Relaxed structures: Cu(001) on LiGaO2(100) (β-NaFeO2 structure)

The metal film is strained to fit the substrate, and the learned potential PET-MAD placed it. DFT then relaxed the substrate's upper half and the film's two nearest planes, with the rest of the film rigid.

The interface (40 Cu, 16 Ga, 16 Li and 32 O atoms), relaxed in r2SCAN+rVV10:
104
Lattice="0 4.9863 0 -12.6627 0 0 0 0 27.3603" pbc="T T F"
O -8.732 0.642 5.5
O -2.401 0.642 5.5
Li -11.949 2.515 5.519
Li -8.672 2.503 5.521
Li -5.618 2.515 5.519
Li -2.34 2.503 5.521
O -11.889 0.669 5.578
O -5.557 0.669 5.578
Ga -10.302 0.051 6.17
Ga -3.971 0.051 6.17
O -7.142 3.185 6.207
O -0.811 3.185 6.207
O -10.323 3.185 6.326
O -3.992 3.185 6.326
Ga -7.151 4.982 6.258
Ga -0.82 4.982 6.258
Li -7.119 2.545 7.984
Li -0.788 2.545 7.984
O -7.202 0.578 8.069
O -0.87 0.578 8.069
O -10.231 0.679 8.064
O -3.9 0.679 8.064
Ga -10.301 2.577 8.057
Ga -3.97 2.577 8.057
O -8.775 3.165 8.901
O -2.443 3.165 8.901
Ga -8.699 0.029 8.968
Ga -2.368 0.029 8.968
Li -11.876 0.05 8.96
Li -5.544 0.05 8.96
O -11.798 3.073 9.004
O -5.466 3.073 9.004
O -8.69 0.59 10.714
O -2.378 0.589 10.713
O -11.962 0.678 10.831
O -5.635 0.677 10.824
Ga -11.882 2.534 10.767
Ga -5.559 2.531 10.769
Li -8.743 2.555 10.784
Li -2.42 2.555 10.787
Ga -7.177 0.043 11.628
Ga -0.853 0.041 11.613
O -7.077 3.178 11.607
O -0.754 3.179 11.565
Li -10.293 0.055 11.663
Li -3.984 0.054 11.671
O -10.39 3.08 11.721
O -4.084 3.078 11.751
O -7.205 0.607 13.38
O -0.907 0.612 13.356
O -10.18 0.696 13.517
O -3.915 0.684 13.538
Ga -10.347 2.545 13.501
Ga -4.022 2.537 13.526
Li -7.113 2.561 13.516
Li -0.79 2.555 13.473
Li -11.887 4.976 14.034
Li -5.582 4.965 14.147
O -8.808 3.216 14.324
O -2.439 3.201 14.253
Ga -2.362 0.098 14.41
O -11.853 3.124 14.365
Ga -8.652 0.12 14.461
O -5.464 3.111 14.542
Cu -12.037 3.202 16.28
Cu -4.545 3.221 16.347
Cu -1.995 3.214 16.332
Cu -9.465 3.218 16.37
Cu -6.976 3.192 16.378
Cu -7.088 0.695 16.507
Cu -4.44 0.723 16.531
Cu -12.103 0.726 16.591
Cu -9.568 0.738 16.586
Cu -1.937 0.74 16.615
Cu -10.813 2.004 18.223
Cu -5.759 1.965 18.208
Cu -3.234 2.008 18.238
Cu -0.686 2.015 18.232
Cu -10.821 4.424 18.221
Cu -5.754 4.445 18.214
Cu -3.235 4.424 18.235
Cu -0.68 4.414 18.224
Cu -8.273 1.994 18.25
Cu -8.279 4.425 18.251
Cu -12.085 0.717 20.028
Cu -9.552 0.717 20.028
Cu -7.019 0.717 20.028
Cu -4.487 0.717 20.028
Cu -1.954 0.717 20.028
Cu -12.085 3.21 20.028
Cu -9.552 3.21 20.028
Cu -7.019 3.21 20.028
Cu -4.487 3.21 20.028
Cu -1.954 3.21 20.028
Cu -10.818 1.963 21.809
Cu -8.286 1.963 21.809
Cu -5.753 1.963 21.809
Cu -3.221 1.963 21.809
Cu -0.688 1.963 21.809
Cu -10.818 4.457 21.809
Cu -8.286 4.457 21.809
Cu -5.753 4.457 21.809
Cu -3.221 4.457 21.809
Cu -0.688 4.457 21.809

The substrate's slab alone (16 Ga, 16 Li and 32 O atoms), relaxed in r2SCAN+rVV10:
64
Lattice="0 4.9863 0 -12.6627 0 0 0 0 27.3603" pbc="T T F"
O -8.732 0.642 5.5
O -2.401 0.642 5.5
Li -11.949 2.515 5.519
Li -8.672 2.503 5.521
Li -5.618 2.515 5.519
Li -2.34 2.503 5.521
O -11.889 0.669 5.578
O -5.557 0.669 5.578
Ga -10.302 0.051 6.17
Ga -3.971 0.051 6.17
O -7.142 3.185 6.207
O -0.811 3.185 6.207
O -10.323 3.185 6.326
O -3.992 3.185 6.326
Ga -7.151 4.982 6.258
Ga -0.82 4.982 6.258
Li -7.119 2.545 7.984
Li -0.788 2.545 7.984
O -7.202 0.578 8.069
O -0.87 0.578 8.069
O -10.231 0.679 8.064
O -3.9 0.679 8.064
Ga -10.301 2.577 8.057
Ga -3.97 2.577 8.057
O -8.775 3.165 8.901
O -2.443 3.165 8.901
Ga -8.699 0.029 8.968
Ga -2.368 0.029 8.968
Li -11.876 0.05 8.96
Li -5.544 0.05 8.96
O -11.798 3.073 9.004
O -5.466 3.073 9.004
O -8.693 0.573 10.733
O -2.362 0.573 10.733
O -11.948 0.689 10.805
O -5.616 0.689 10.805
Li -8.748 2.549 10.79
Li -2.416 2.549 10.79
Ga -11.867 2.551 10.773
Ga -5.535 2.551 10.773
O -7.088 3.177 11.55
O -0.756 3.177 11.55
Li -10.355 0.042 11.617
Ga -7.133 0.031 11.582
Li -4.023 0.042 11.617
Ga -0.802 0.031 11.582
O -10.376 3.065 11.725
O -4.044 3.065 11.725
O -7.254 0.595 13.367
O -0.922 0.595 13.367
O -10.329 0.683 13.566
O -3.997 0.683 13.566
Li -7.145 2.536 13.55
Li -0.814 2.536 13.55
Ga -10.49 2.56 13.556
Ga -4.158 2.56 13.556
Ga -8.788 4.877 13.963
Ga -2.456 4.877 13.963
O -8.848 3.138 14.248
O -2.516 3.138 14.248
O -11.953 3.127 14.342
O -5.622 3.127 14.342
Li -11.977 4.934 14.289
Li -5.646 4.934 14.289

The strained film alone (40 Cu atoms), relaxed in r2SCAN+rVV10:
40
Lattice="0 4.9863 0 -12.6627 0 0 0 0 27.3603" pbc="T T F"
Cu -11.993 2.096 16.564
Cu -9.46 2.096 16.564
Cu -6.928 2.096 16.564
Cu -4.395 2.096 16.564
Cu -1.863 2.096 16.564
Cu -11.993 4.589 16.564
Cu -9.46 4.589 16.564
Cu -6.928 4.589 16.564
Cu -4.395 4.589 16.564
Cu -1.863 4.589 16.564
Cu -10.727 0.849 18.309
Cu -8.194 0.849 18.309
Cu -5.662 0.849 18.309
Cu -3.129 0.849 18.309
Cu -0.597 0.849 18.309
Cu -10.727 3.343 18.309
Cu -8.194 3.343 18.309
Cu -5.662 3.343 18.309
Cu -3.129 3.343 18.309
Cu -0.597 3.343 18.309
Cu -11.994 2.097 20.13
Cu -9.461 2.097 20.13
Cu -6.929 2.097 20.13
Cu -4.396 2.097 20.13
Cu -1.864 2.097 20.13
Cu -11.994 4.59 20.13
Cu -9.461 4.59 20.13
Cu -6.929 4.59 20.13
Cu -4.396 4.59 20.13
Cu -1.864 4.59 20.13
Cu -10.728 0.851 21.911
Cu -8.195 0.851 21.911
Cu -5.663 0.851 21.911
Cu -3.13 0.851 21.911
Cu -0.598 0.851 21.911
Cu -10.728 3.344 21.911
Cu -8.195 3.344 21.911
Cu -5.663 3.344 21.911
Cu -3.13 3.344 21.911
Cu -0.598 3.344 21.911
